Relaxed crystal structures

Zn2GeN2 (I41/amd), relaxed in r2SCAN:
{"group": "I4_1/amd", "origin": 2, "cell": {"a": 3.035, "c": 28.051}, "sites": [["Zn", "8e", 0, 0.25, 0.2873], ["Ge", "4a", 0, 0.75, 0.125], ["N", "8e", 0, 0.25, 0.1636]]}

Zn2GeN2 (Pc), relaxed in r2SCAN:
{"group": "Pc", "cell": {"a": 7.636, "b": 6.401, "c": 5.431, "beta": 87.54}, "sites": [["Ge", "2a", 0, 0.8724, 0.075], ["Zn", "2a", -0.0125, 0.3786, 0.0868], ["N", "2a", 0.8957, 0.6427, 0.9411], ["N", "2a", 0.9241, 0.1088, 0.9064], ["Ge", "2a", 0.3402, 0.6223, 0.9017], ["Zn", "2a", 0.3392, 0.1274, 0.8965], ["N", "2a", 0.2426, 0.8613, 0.052], ["N", "2a", 0.2554, 0.3894, 0.0827], ["Zn", "2a", 0.65, 0.6529, 0.9399], ["Zn", "2a", 0.6642, 0.1101, 0.9]]}

Zn2GeN2 (P3m1), relaxed in r2SCAN:
{"group": "P3m1", "cell": {"a": 3.172, "c": 7.715}, "sites": [["N", "1a", 0, 0, 0], ["Zn", "1b", "1/3", "2/3", 0.0778], ["N", "1b", "1/3", "2/3", 0.358], ["Ge", "1a", 0, 0, 0.4524], ["Zn", "1a", 0, 0, 0.7636]]}

ZnGeN2 (P3m1), relaxed in r2SCAN:
{"group": "P3m1", "cell": {"a": 3.17, "c": 5.298}, "sites": [["N", "1a", 0, 0, 0], ["Zn", "1b", "1/3", "2/3", 0.1344], ["N", "1b", "1/3", "2/3", 0.529], ["Ge", "1a", 0, 0, 0.6652]]}

Zn2GeN2 (P21), relaxed in r2SCAN:
{"group": "P2_1", "cell": {"a": 5.434, "b": 5.214, "c": 34.488, "beta": 87.02}, "sites": [["Ge", "2a", 0.0689, -0.0002, 0.0233], ["N", "2a", 0.0592, 0.3574, 0.0205], ["Zn", "2a", 0.4086, 0.4993, 0.0233], ["N", "2a", 0.3938, 0.8914, 0.0261], ["Ge", "2a", 0.5536, -0.0003, 0.0698], ["N", "2a", 0.5419, 0.3573, 0.0727], ["Zn", "2a", 0.8931, 0.4993, 0.07], ["N", "2a", 0.8803, 0.8913, 0.067], ["Zn", "2a", 0.0453, -0.0007, 0.1164], ["N", "2a", 0.058, 0.3913, 0.1195], ["Ge", "2a", 0.3848, 0.4997, 0.1166], ["N", "2a", 0.3964, 0.8573, 0.1137], ["Ge", "2a", 0.8694, 0.4999, 0.1632], ["N", "2a", 0.8792, 0.8576, 0.1658], ["Zn", "2a", 0.53, -0.0006, 0.1631], ["N", "2a", 0.5445, 0.3914, 0.1604], ["Ge", "2a", 0.0072, 0, 0.2097], ["N", "2a", -0.0031, 0.3577, 0.2072], ["Zn", "2a", 0.3465, 0.4991, 0.2097], ["N", "2a", 0.3321, 0.8912, 0.2124], ["Ge", "2a", 0.4925, -0.0006, 0.256], ["N", "2a", 0.4795, 0.3569, 0.2593], ["Zn", "2a", 0.8303, 0.4993, 0.257], ["N", "2a", 0.8189, 0.8908, 0.2533], ["Zn", "2a", -0.0161, -0.0023, 0.303], ["N", "2a", -0.0049, 0.3881, 0.3065], ["Ge", "2a", 0.3199, 0.4993, 0.303], ["N", "2a", 0.336, 0.8566, 0.3], ["Ge", "2a", 0.8118, 0.4977, 0.3515], ["N", "2a", 0.8225, 0.8539, 0.3517], ["Zn", "2a", 0.4878, -0.0011, 0.3476], ["N", "2a", 0.4809, 0.3895, 0.3464], ["Zn", "2a", 0.0488, 0.9332, 0.3916], ["Zn", "2a", 0.3346, 0.4395, 0.4008], ["Zn", "2a", 0.8668, 0.3637, 0.419], ["Zn", "2a", 0.4521, 0.9258, 0.4201], ["Zn", "2a", 0.1963, 0.2054, 0.4699], ["Zn", "2a", 0.0874, 0.6945, 0.4633], ["Zn", "2a", 0.7363, 0.0428, 0.4712], ["Zn", "2a", 0.569, 0.5677, 0.468]]}

Zn2GeN2 (Pm), relaxed in r2SCAN:
{"group": "Pm", "cell": {"a": 5.199, "b": 3.107, "c": 60.074, "beta": 91.04}, "sites": [["Zn", "1a", 0, 0, 0], ["Zn", "1a", 0, 0, 0.4137], ["Zn", "1a", 0.0151, 0, 0.4678], ["Zn", "1a", 0.0196, 0, 0.0934], ["Zn", "1a", 0.0392, 0, 0.1867], ["Zn", "1a", 0.0588, 0, 0.2801], ["Zn", "1a", 0.074, 0, 0.3735], ["Zn", "1a", 0.2866, 0, 0.5632], ["Zn", "1a", 0.3102, 0, 0.6174], ["Zn", "1a", 0.4236, 0, 0.6574], ["Zn", "1a", 0.4478, 0, 0.7508], ["Zn", "1a", 0.4673, 0, 0.8441], ["Zn", "1a", 0.4869, 0, 0.9375], ["Zn", "1a", 0.5065, 0, 0.0309], ["Zn", "1a", 0.5062, 0, 0.406], ["Zn", "1a", 0.5149, 0, 0.4685], ["Zn", "1a", 0.5261, 0, 0.1242], ["Zn", "1a", 0.5456, 0, 0.2176], ["Zn", "1a", 0.565, 0, 0.3111], ["Zn", "1a", 0.7902, 0, 0.5624], ["Zn", "1a", 0.8131, 0, 0.6249], ["Zn", "1a", 0.941, 0, 0.7198], ["Zn", "1a", 0.9608, 0, 0.8132], ["Zn", "1a", 0.9804, 0, 0.9066], ["Zn", "1b", 0.0324, 0.5, 0.5337], ["Zn", "1b", 0.035, 0.5, 0.5931], ["Zn", "1b", 0.2688, 0.5, 0.4387], ["Zn", "1b", 0.271, 0.5, 0.4971], ["Zn", "1b", 0.5297, 0.5, 0.534], ["Zn", "1b", 0.5561, 0.5, 0.5913], ["Zn", "1b", 0.7464, 0.5, 0.4388], ["Zn", "1b", 0.7735, 0.5, 0.497], ["Ge", "1b", 0.0103, 0.5, 0.0473], ["Ge", "1b", 0.0299, 0.5, 0.1407], ["Ge", "1b", 0.0495, 0.5, 0.234], ["Ge", "1b", 0.069, 0.5, 0.3273], ["Ge", "1b", 0.4383, 0.5, 0.7035], ["Ge", "1b", 0.4578, 0.5, 0.7968], ["Ge", "1b", 0.4774, 0.5, 0.8902], ["Ge", "1b", 0.497, 0.5, 0.9836], ["Ge", "1b", 0.5165, 0.5, 0.0769], ["Ge", "1b", 0.5361, 0.5, 0.1703], ["Ge", "1b", 0.5557, 0.5, 0.2637], ["Ge", "1b", 0.5744, 0.5, 0.3573], ["Ge", "1b", 0.9309, 0.5, 0.6736], ["Ge", "1b", 0.9516, 0.5, 0.7672], ["Ge", "1b", 0.9712, 0.5, 0.8606], ["Ge", "1b", 0.9907, 0.5, 0.9539], ["N", "1a", 0.3333, 0, 0.7185], ["N", "1a", 0.353, 0, 0.8118], ["N", "1a", 0.3726, 0, 0.9052], ["N", "1a", 0.3922, 0, 0.9986], ["N", "1a", 0.4117, 0, 0.092], ["N", "1a", 0.4313, 0, 0.1853], ["N", "1a", 0.451, 0, 0.2787], ["N", "1a", 0.4669, 0, 0.372], ["N", "1a", 0.8168, 0, 0.659], ["N", "1a", 0.8406, 0, 0.7521], ["N", "1a", 0.8601, 0, 0.8455], ["N", "1a", 0.8797, 0, 0.9389], ["N", "1a", 0.8992, 0, 0.0323], ["N", "1a", 0.9188, 0, 0.1257], ["N", "1a", 0.9384, 0, 0.219], ["N", "1a", 0.9578, 0, 0.3123], ["N", "1b", 0.2882, 0.5, 0.6752], ["N", "1b", 0.3094, 0.5, 0.7685], ["N", "1b", 0.329, 0.5, 0.8619], ["N", "1b", 0.3486, 0.5, 0.9552], ["N", "1b", 0.3682, 0.5, 0.0486], ["N", "1b", 0.3878, 0.5, 0.142], ["N", "1b", 0.4073, 0.5, 0.2354], ["N", "1b", 0.4267, 0.5, 0.3288], ["N", "1b", 0.7953, 0.5, 0.7021], ["N", "1b", 0.8151, 0.5, 0.7955], ["N", "1b", 0.8347, 0.5, 0.8889], ["N", "1b", 0.8543, 0.5, 0.9823], ["N", "1b", 0.8739, 0.5, 0.0756], ["N", "1b", 0.8934, 0.5, 0.169], ["N", "1b", 0.913, 0.5, 0.2624], ["N", "1b", 0.931, 0.5, 0.3557]]}

Zn2GeN2 (Pc), relaxed in r2SCAN:
{"group": "Pc", "cell": {"a": 28.096, "b": 6.458, "c": 5.437, "beta": 92.53}, "sites": [["Ge", "2a", 0, 0.8695, 0.075], ["Zn", "2a", -0.0021, 0.377, 0.0864], ["N", "2a", 0.9738, 0.6374, 0.9297], ["N", "2a", 0.9796, 0.1067, 0.8976], ["Ge", "2a", 0.0916, 0.6239, 0.9452], ["Zn", "2a", 0.0917, 0.1261, 0.9402], ["N", "2a", 0.0662, 0.8603, 0.0829], ["N", "2a", 0.0717, 0.39, 0.1145], ["Ge", "2a", 0.1841, 0.8752, 0.1198], ["Zn", "2a", 0.1839, 0.3747, 0.1267], ["N", "2a", 0.1581, 0.64, 0.9719], ["N", "2a", 0.1644, 0.1095, 0.9417], ["Ge", "2a", 0.2764, 0.6246, 0.9878], ["Zn", "2a", 0.2761, 0.1254, 0.9809], ["N", "2a", 0.2504, 0.8597, 0.1238], ["N", "2a", 0.2566, 0.3906, 0.157], ["Ge", "2a", 0.3687, 0.8756, 0.162], ["Zn", "2a", 0.3685, 0.3746, 0.1686], ["N", "2a", 0.3428, 0.6403, 1.014], ["N", "2a", 0.3489, 0.1095, 0.9837], ["Ge", "2a", 0.4609, 0.6249, 1.0299], ["Zn", "2a", 0.4609, 0.1258, 1.023], ["N", "2a", 0.4351, 0.8602, 0.166], ["N", "2a", 0.4412, 0.3907, 0.1991], ["Ge", "2a", 0.5534, 0.8755, 0.2027], ["Zn", "2a", 0.5534, 0.3779, 0.2126], ["N", "2a", 0.5273, 0.6409, 1.0558], ["N", "2a", 0.5338, 0.1108, 1.0255], ["Ge", "2a", 0.6499, 0.6271, 1.073], ["Zn", "2a", 0.6408, 0.1339, 1.0676], ["N", "2a", 0.6203, 0.8633, 0.208], ["N", "2a", 0.6255, 0.3953, 0.2435], ["Zn", "2a", 0.7347, 0.6936, 1.1054], ["Zn", "2a", 0.7362, 0.2946, 1.0998], ["Zn", "2a", 0.7692, 0.003, 0.3617], ["Zn", "2a", 0.8026, 0.496, 0.3667], ["Zn", "2a", 0.8402, 0.1979, 0.1249], ["Zn", "2a", 0.8372, 0.2012, 0.629], ["Zn", "2a", 0.9066, 0.6676, 0.8828], ["Zn", "2a", 0.9094, 0.1088, 0.8955]]}

Zn2GeN2 (Cm), relaxed in r2SCAN:
{"group": "Cm", "cell": {"a": 119.865, "b": 3.104, "c": 5.2, "beta": 91.14}, "sites": [["Zn", "2a", 0.2519, 0, 0], ["Zn", "2a", 0.4592, 0, -0.0053], ["Zn", "2a", 0.4867, 0, 0.0047], ["Zn", "2a", 0.2987, 0, 0.0216], ["Zn", "2a", 0.3455, 0, 0.0431], ["Zn", "2a", 0.3923, 0, 0.0648], ["Zn", "2a", 0.4391, 0, 0.082], ["Zn", "2a", 0.0326, 0, 0.2745], ["Zn", "2a", 0.0602, 0, 0.298], ["Zn", "2a", 0.0802, 0, 0.4164], ["Zn", "2a", 0.127, 0, 0.4426], ["Zn", "2a", 0.1738, 0, 0.464], ["Zn", "2a", 0.2206, 0, 0.4856], ["Zn", "2a", 0.2674, 0, 0.5071], ["Zn", "2a", 0.4555, 0, 0.4967], ["Zn", "2a", 0.487, 0, 0.5058], ["Zn", "2a", 0.3142, 0, 0.5287], ["Zn", "2a", 0.361, 0, 0.5502], ["Zn", "2a", 0.4078, 0, 0.5715], ["Zn", "2a", 0.0323, 0, 0.7805], ["Zn", "2a", 0.0638, 0, 0.8017], ["Zn", "2a", 0.1114, 0, 0.9349], ["Zn", "2a", 0.1583, 0, 0.9569], ["Zn", "2a", 0.2051, 0, 0.9784], ["Zn", "2a", 0.5172, 0, 0.0206], ["Zn", "2a", 0.5479, 0, 0.0235], ["Zn", "2a", 0.9721, 0, 0.2587], ["Zn", "2a", 0.0021, 0, 0.2626], ["Zn", "2a", 0.5172, 0, 0.5191], ["Zn", "2a", 0.5468, 0, 0.5438], ["Zn", "2a", 0.9717, 0, 0.7368], ["Zn", "2a", 0.002, 0, 0.7631], ["Ge", "2a", 0.7756, 0, 0.0113], ["Ge", "2a", 0.8224, 0, 0.0328], ["Ge", "2a", 0.8692, 0, 0.0544], ["Ge", "2a", 0.916, 0, 0.0758], ["Ge", "2a", 0.6033, 0, 0.4318], ["Ge", "2a", 0.65, 0, 0.4534], ["Ge", "2a", 0.6969, 0, 0.475], ["Ge", "2a", 0.7437, 0, 0.4966], ["Ge", "2a", 0.7905, 0, 0.5181], ["Ge", "2a", 0.8373, 0, 0.5397], ["Ge", "2a", 0.8841, 0, 0.5612], ["Ge", "2a", 0.931, 0, 0.5818], ["Ge", "2a", 0.5882, 0, 0.9237], ["Ge", "2a", 0.6352, 0, 0.9465], ["Ge", "2a", 0.682, 0, 0.9682], ["Ge", "2a", 0.7288, 0, 0.9897], ["N", "2a", 0.1108, 0, 0.3272], ["N", "2a", 0.1576, 0, 0.3489], ["N", "2a", 0.2044, 0, 0.3705], ["N", "2a", 0.2512, 0, 0.392], ["N", "2a", 0.298, 0, 0.4136], ["N", "2a", 0.3448, 0, 0.4352], ["N", "2a", 0.3916, 0, 0.4569], ["N", "2a", 0.4384, 0, 0.4745], ["N", "2a", 0.0809, 0, 0.8094], ["N", "2a", 0.1276, 0, 0.8352], ["N", "2a", 0.1745, 0, 0.8567], ["N", "2a", 0.2213, 0, 0.8783], ["N", "2a", 0.2681, 0, 0.8998], ["N", "2a", 0.3149, 0, 0.9214], ["N", "2a", 0.3617, 0, 0.943], ["N", "2a", 0.4085, 0, 0.9643], ["N", "2a", 0.5891, 0, 0.2809], ["N", "2a", 0.6358, 0, 0.3043], ["N", "2a", 0.6827, 0, 0.326], ["N", "2a", 0.7295, 0, 0.3475], ["N", "2a", 0.7763, 0, 0.3691], ["N", "2a", 0.8231, 0, 0.3906], ["N", "2a", 0.8699, 0, 0.4122], ["N", "2a", 0.9168, 0, 0.4335], ["N", "2a", 0.6025, 0, 0.7887], ["N", "2a", 0.6494, 0, 0.8106], ["N", "2a", 0.6962, 0, 0.8322], ["N", "2a", 0.743, 0, 0.8538], ["N", "2a", 0.7898, 0, 0.8753], ["N", "2a", 0.8366, 0, 0.8969], ["N", "2a", 0.8834, 0, 0.9184], ["N", "2a", 0.9302, 0, 0.9381]]}

Zn2GeN2 (Pm), relaxed in r2SCAN:
{"group": "Pm", "cell": {"a": 5.193, "b": 3.104, "c": 60.903, "beta": 91.02}, "sites": [["Zn", "1a", 0, 0, 0], ["Zn", "1a", -0.0176, 0, 0.4077], ["Zn", "1b", 0.0017, 0.5, 0.4691], ["Zn", "1a", 0.0193, 0, 0.0922], ["Zn", "1a", 0.0387, 0, 0.1843], ["Zn", "1a", 0.058, 0, 0.2764], ["Zn", "1a", 0.0738, 0, 0.3683], ["Zn", "1b", 0.2731, 0.5, 0.5619], ["Zn", "1a", 0.2915, 0, 0.6232], ["Zn", "1a", 0.4256, 0, 0.6621], ["Zn", "1a", 0.4486, 0, 0.754], ["Zn", "1a", 0.4678, 0, 0.8461], ["Zn", "1a", 0.4871, 0, 0.9383], ["Zn", "1a", 0.5064, 0, 0.0304], ["Zn", "1a", 0.4849, 0, 0.4014], ["Zn", "1b", 0.5012, 0.5, 0.4691], ["Zn", "1a", 0.5257, 0, 0.1226], ["Zn", "1a", 0.545, 0, 0.2148], ["Zn", "1a", 0.5638, 0, 0.3072], ["Zn", "1b", 0.7781, 0.5, 0.5617], ["Zn", "1a", 0.7955, 0, 0.6291], ["Zn", "1a", 0.9415, 0, 0.7233], ["Zn", "1a", 0.9613, 0, 0.8156], ["Zn", "1a", 0.9807, 0, 0.9078], ["Zn", "1a", 0.0177, 0, 0.5333], ["Zn", "1b", 0.0243, 0.5, 0.5986], ["Zn", "1b", 0.2517, 0.5, 0.4326], ["Zn", "1a", 0.2601, 0, 0.4974], ["Zn", "1a", 0.5187, 0, 0.534], ["Zn", "1b", 0.5451, 0.5, 0.5978], ["Zn", "1b", 0.7295, 0.5, 0.4326], ["Zn", "1a", 0.7579, 0, 0.4971], ["Ge", "1b", 0.0102, 0.5, 0.0467], ["Ge", "1b", 0.0295, 0.5, 0.1388], ["Ge", "1b", 0.0487, 0.5, 0.231], ["Ge", "1b", 0.0675, 0.5, 0.323], ["Ge", "1b", 0.4387, 0.5, 0.7075], ["Ge", "1b", 0.4584, 0.5, 0.7995], ["Ge", "1b", 0.4777, 0.5, 0.8916], ["Ge", "1b", 0.4971, 0.5, 0.9838], ["Ge", "1b", 0.5164, 0.5, 0.0759], ["Ge", "1b", 0.5357, 0.5, 0.1681], ["Ge", "1b", 0.5549, 0.5, 0.2603], ["Ge", "1b", 0.5729, 0.5, 0.3529], ["Ge", "1b", 0.9312, 0.5, 0.6776], ["Ge", "1b", 0.9522, 0.5, 0.7701], ["Ge", "1b", 0.9716, 0.5, 0.8623], ["Ge", "1b", 0.9909, 0.5, 0.9545], ["N", "1a", 0.3341, 0, 0.7222], ["N", "1a", 0.3537, 0, 0.8143], ["N", "1a", 0.373, 0, 0.9064], ["N", "1a", 0.3923, 0, 0.9986], ["N", "1a", 0.4117, 0, 0.0908], ["N", "1a", 0.431, 0, 0.183], ["N", "1a", 0.4504, 0, 0.2752], ["N", "1a", 0.4663, 0, 0.3676], ["N", "1a", 0.8181, 0, 0.663], ["N", "1a", 0.8415, 0, 0.7553], ["N", "1a", 0.8607, 0, 0.8475], ["N", "1a", 0.88, 0, 0.9397], ["N", "1a", 0.8993, 0, 0.0319], ["N", "1a", 0.9186, 0, 0.124], ["N", "1a", 0.9379, 0, 0.2162], ["N", "1a", 0.9569, 0, 0.3082], ["N", "1b", 0.2885, 0.5, 0.6795], ["N", "1b", 0.3102, 0.5, 0.7715], ["N", "1b", 0.3297, 0.5, 0.8636], ["N", "1b", 0.349, 0.5, 0.9558], ["N", "1b", 0.3683, 0.5, 0.048], ["N", "1b", 0.3876, 0.5, 0.1402], ["N", "1b", 0.4068, 0.5, 0.2324], ["N", "1b", 0.4254, 0.5, 0.3248], ["N", "1b", 0.7959, 0.5, 0.7057], ["N", "1b", 0.8159, 0.5, 0.7981], ["N", "1b", 0.8353, 0.5, 0.8903], ["N", "1b", 0.8546, 0.5, 0.9825], ["N", "1b", 0.8739, 0.5, 0.0746], ["N", "1b", 0.8932, 0.5, 0.1668], ["N", "1b", 0.9123, 0.5, 0.2589], ["N", "1b", 0.9292, 0.5, 0.3509]]}

Zn2GeN2 (P1), no spin, relaxed in r2SCAN:
{"group": "P1", "cell": {"a": 6.414, "b": 5.203, "c": 29.58, "alpha": 92.3, "beta": 88.07, "gamma": 90.01}, "sites": [["Zn", "1a", 0.125, 0.5, 0.0305], ["N", "1a", 0.137, 0.8749, 0.0228], ["Ge", "1a", 0.6253, 0.4774, 0.024], ["N", "1a", 0.6082, 0.8446, 0.0258], ["Ge", "1a", 0.3669, -0.0082, 0.0529], ["N", "1a", 0.3835, 0.3501, 0.0529], ["Zn", "1a", 0.8694, -0.0082, 0.0539], ["N", "1a", 0.8539, 0.3837, 0.0581], ["Zn", "1a", 0.3626, 0.5073, 0.1173], ["N", "1a", 0.3486, 0.8981, 0.1135], ["Ge", "1a", 0.8596, 0.5073, 0.1183], ["N", "1a", 0.875, 0.8654, 0.1194], ["Ge", "1a", 0.1077, 0.0128, 0.1456], ["N", "1a", 0.0917, 0.3709, 0.1443], ["Zn", "1a", 0.6063, 0.0127, 0.1473], ["N", "1a", 0.6209, 0.4055, 0.1503], ["Zn", "1a", 0.0966, 0.527, 0.2088], ["N", "1a", 0.1129, 0.9185, 0.2057], ["Ge", "1a", 0.5971, 0.528, 0.2103], ["N", "1a", 0.5818, 0.8863, 0.2119], ["Ge", "1a", 0.3419, 0.0341, 0.2382], ["N", "1a", 0.3574, 0.3918, 0.2364], ["Zn", "1a", 0.843, 0.0337, 0.2395], ["N", "1a", 0.8267, 0.4268, 0.2423], ["Zn", "1a", 0.3329, 0.5479, 0.301], ["N", "1a", 0.3177, 0.9396, 0.2982], ["Ge", "1a", 0.8322, 0.5488, 0.3023], ["N", "1a", 0.8471, 0.9073, 0.304], ["Ge", "1a", 0.0785, 0.0552, 0.3304], ["N", "1a", 0.0635, 0.4129, 0.3286], ["Zn", "1a", 0.5775, 0.0549, 0.3317], ["N", "1a", 0.5927, 0.4479, 0.3344], ["Zn", "1a", 0.0681, 0.5689, 0.3932], ["N", "1a", 0.0841, 0.9606, 0.3904], ["Ge", "1a", 0.5685, 0.5698, 0.3944], ["N", "1a", 0.5528, 0.9283, 0.3962], ["Ge", "1a", 0.3135, 0.0763, 0.4226], ["N", "1a", 0.329, 0.434, 0.4209], ["Zn", "1a", 0.8138, 0.076, 0.4238], ["N", "1a", 0.7978, 0.4689, 0.4266], ["Zn", "1a", 0.3049, 0.5899, 0.4855], ["N", "1a", 0.2893, 0.9817, 0.4826], ["Ge", "1a", 0.8035, 0.5908, 0.4867], ["N", "1a", 0.8183, 0.9492, 0.4882], ["Ge", "1a", 0.0493, 0.0975, 0.5146], ["N", "1a", 0.035, 0.4551, 0.513], ["Zn", "1a", 0.5494, 0.097, 0.5161], ["N", "1a", 0.5648, 0.4899, 0.5191], ["Zn", "1a", 0.0394, 0.6107, 0.5777], ["N", "1a", 0.0542, 1.0024, 0.5745], ["Ge", "1a", 0.5411, 0.6116, 0.5792], ["N", "1a", 0.5255, 0.9703, 0.5804], ["Ge", "1a", 0.2844, 0.1181, 0.6062], ["N", "1a", 0.3002, 0.4758, 0.6052], ["Zn", "1a", 0.7863, 0.1189, 0.6084], ["N", "1a", 0.771, 0.5119, 0.6117], ["Zn", "1a", 0.2756, 0.6316, 0.6707], ["N", "1a", 0.2592, 1.0207, 0.6659], ["Ge", "1a", 0.7704, 0.6322, 0.6725], ["N", "1a", 0.786, 0.9915, 0.6734], ["Ge", "1a", 0.0225, 0.1317, 0.7008], ["N", "1a", 0.0055, 0.4979, 0.6988], ["Zn", "1a", 0.5178, 0.1499, 0.6955], ["N", "1a", 0.5309, 0.528, 0.703], ["Zn", "1a", 0.02, 0.5804, 0.7659], ["Zn", "1a", 0.5359, 0.6019, 0.7678], ["Zn", "1a", 0.0735, 1.0659, 0.7779], ["Zn", "1a", 0.4672, 1.0852, 0.7928], ["Zn", "1a", 0.1903, 0.3599, 0.8403], ["Zn", "1a", 0.188, 0.8402, 0.8454], ["Zn", "1a", 0.7724, 0.3423, 0.8253], ["Zn", "1a", 0.775, 0.8408, 0.8253], ["Zn", "1a", 0.4909, 0.0944, 0.8837], ["Zn", "1a", 0.4922, 0.6117, 0.8807], ["Zn", "1a", 0.9151, 0.1096, 0.9008], ["Zn", "1a", 0.911, 0.6155, 0.8999], ["Zn", "1a", 0.6298, 0.8843, 0.9579], ["Zn", "1a", 0.1373, 0.885, 0.9576], ["Zn", "1a", 0.6296, 0.3701, 0.9458], ["Zn", "1a", 0.2203, 0.3751, 0.9332]]}

Zn2GeN2 (P1), relaxed in r2SCAN:
{"group": "P1", "cell": {"a": 6.414, "b": 5.203, "c": 29.579, "alpha": 92.3, "beta": 88.06, "gamma": 90.01}, "sites": [["Zn", "1a", 0.125, 0.5, 0.0305], ["N", "1a", 0.137, 0.8751, 0.0229], ["Ge", "1a", 0.6253, 0.4775, 0.0241], ["N", "1a", 0.6082, 0.8448, 0.0259], ["Ge", "1a", 0.3668, -0.0081, 0.053], ["N", "1a", 0.3834, 0.3502, 0.0529], ["Zn", "1a", 0.8693, -0.0081, 0.054], ["N", "1a", 0.8539, 0.3838, 0.0582], ["Zn", "1a", 0.3625, 0.5073, 0.1173], ["N", "1a", 0.3484, 0.8981, 0.1136], ["Ge", "1a", 0.8595, 0.5073, 0.1184], ["N", "1a", 0.8749, 0.8654, 0.1195], ["Ge", "1a", 0.1076, 0.0127, 0.1457], ["N", "1a", 0.0916, 0.3708, 0.1444], ["Zn", "1a", 0.6061, 0.0126, 0.1474], ["N", "1a", 0.6208, 0.4055, 0.1504], ["Zn", "1a", 0.0965, 0.5268, 0.2089], ["N", "1a", 0.1127, 0.9184, 0.2058], ["Ge", "1a", 0.597, 0.5279, 0.2104], ["N", "1a", 0.5816, 0.8862, 0.212], ["Ge", "1a", 0.3417, 0.0339, 0.2382], ["N", "1a", 0.3573, 0.3917, 0.2365], ["Zn", "1a", 0.8429, 0.0336, 0.2396], ["N", "1a", 0.8265, 0.4266, 0.2424], ["Zn", "1a", 0.3327, 0.5477, 0.301], ["N", "1a", 0.3175, 0.9394, 0.2982], ["Ge", "1a", 0.832, 0.5486, 0.3024], ["N", "1a", 0.8469, 0.9071, 0.3041], ["Ge", "1a", 0.0783, 0.055, 0.3305], ["N", "1a", 0.0633, 0.4126, 0.3287], ["Zn", "1a", 0.5773, 0.0546, 0.3318], ["N", "1a", 0.5924, 0.4476, 0.3345], ["Zn", "1a", 0.0678, 0.5686, 0.3933], ["N", "1a", 0.0838, 0.9603, 0.3905], ["Ge", "1a", 0.5682, 0.5695, 0.3945], ["N", "1a", 0.5526, 0.928, 0.3963], ["Ge", "1a", 0.3132, 0.0759, 0.4227], ["N", "1a", 0.3287, 0.4336, 0.4209], ["Zn", "1a", 0.8136, 0.0757, 0.4239], ["N", "1a", 0.7976, 0.4686, 0.4267], ["Zn", "1a", 0.3046, 0.5895, 0.4856], ["N", "1a", 0.289, 0.9813, 0.4827], ["Ge", "1a", 0.8032, 0.5904, 0.4867], ["N", "1a", 0.8181, 0.9489, 0.4883], ["Ge", "1a", 0.049, 0.097, 0.5147], ["N", "1a", 0.0347, 0.4547, 0.5131], ["Zn", "1a", 0.5491, 0.0966, 0.5161], ["N", "1a", 0.5644, 0.4895, 0.5192], ["Zn", "1a", 0.0391, 0.6103, 0.5778], ["N", "1a", 0.0539, 0.002, 0.5746], ["Ge", "1a", 0.5407, 0.6111, 0.5793], ["N", "1a", 0.5251, 0.9699, 0.5805], ["Ge", "1a", 0.284, 0.1176, 0.6063], ["N", "1a", 0.2998, 0.4753, 0.6053], ["Zn", "1a", 0.7859, 0.1184, 0.6085], ["N", "1a", 0.7707, 0.5114, 0.6118], ["Zn", "1a", 0.2752, 0.631, 0.6708], ["N", "1a", 0.2588, 0.0202, 0.666], ["Ge", "1a", 0.77, 0.6317, 0.6725], ["N", "1a", 0.7855, 0.991, 0.6735], ["Ge", "1a", 0.022, 0.1312, 0.7009], ["N", "1a", 0.0051, 0.4973, 0.6989], ["Zn", "1a", 0.5173, 0.1492, 0.6956], ["N", "1a", 0.5306, 0.5275, 0.7031], ["Zn", "1a", 0.0197, 0.5801, 0.766], ["Zn", "1a", 0.5362, 0.6029, 0.7678], ["Zn", "1a", 0.0733, 0.0657, 0.7779], ["Zn", "1a", 0.467, 0.0855, 0.7929], ["Zn", "1a", 0.1902, 0.3599, 0.8403], ["Zn", "1a", 0.1879, 0.8401, 0.8454], ["Zn", "1a", 0.7721, 0.3424, 0.8254], ["Zn", "1a", 0.7748, 0.8407, 0.8254], ["Zn", "1a", 0.4907, 0.0944, 0.8838], ["Zn", "1a", 0.4921, 0.6117, 0.8808], ["Zn", "1a", 0.9152, 0.1097, 0.9009], ["Zn", "1a", 0.9111, 0.6157, 0.9], ["Zn", "1a", 0.6301, 0.8845, 0.958], ["Zn", "1a", 0.1367, 0.8853, 0.9577], ["Zn", "1a", 0.6296, 0.3703, 0.9459], ["Zn", "1a", 0.2203, 0.3754, 0.9333]]}

Zn2GeN2 (C2/m), relaxed in r2SCAN:
{"group": "C2/m", "cell": {"a": 60.898, "b": 3.086, "c": 5.213, "beta": 94.38}, "sites": [["Zn", "4i", 0.0159, 0, 0.3162], ["Zn", "4i", 0.0777, 0, 0.8796], ["Zn", "4i", 0.1081, 0, 0.4072], ["Zn", "4i", 0.1721, 0, 0.9587], ["Zn", "4i", 0.1989, 0, 0.5235], ["Zn", "4i", 0.2379, 0, 0.1226], ["Zn", "4i", 0.2681, 0, 0.4971], ["Zn", "4i", 0.2915, 0, 0.0863], ["Ge", "4i", 0.3464, 0, 0.5525], ["Ge", "4i", 0.3754, 0, 0.0789], ["Ge", "4i", 0.4386, 0, 0.6343], ["Ge", "4i", 0.4681, 0, 0.1622], ["N", "4i", 0.0173, 0, 0.7181], ["N", "4i", 0.0762, 0, 0.27], ["N", "4i", 0.1096, 0, 0.7999], ["N", "4i", 0.1686, 0, 0.3496], ["N", "4i", 0.3473, 0, 0.1961], ["N", "4i", 0.3743, 0, 0.7208], ["N", "4i", 0.44, 0, 0.279], ["N", "4i", 0.4666, 0, 0.8042]]}
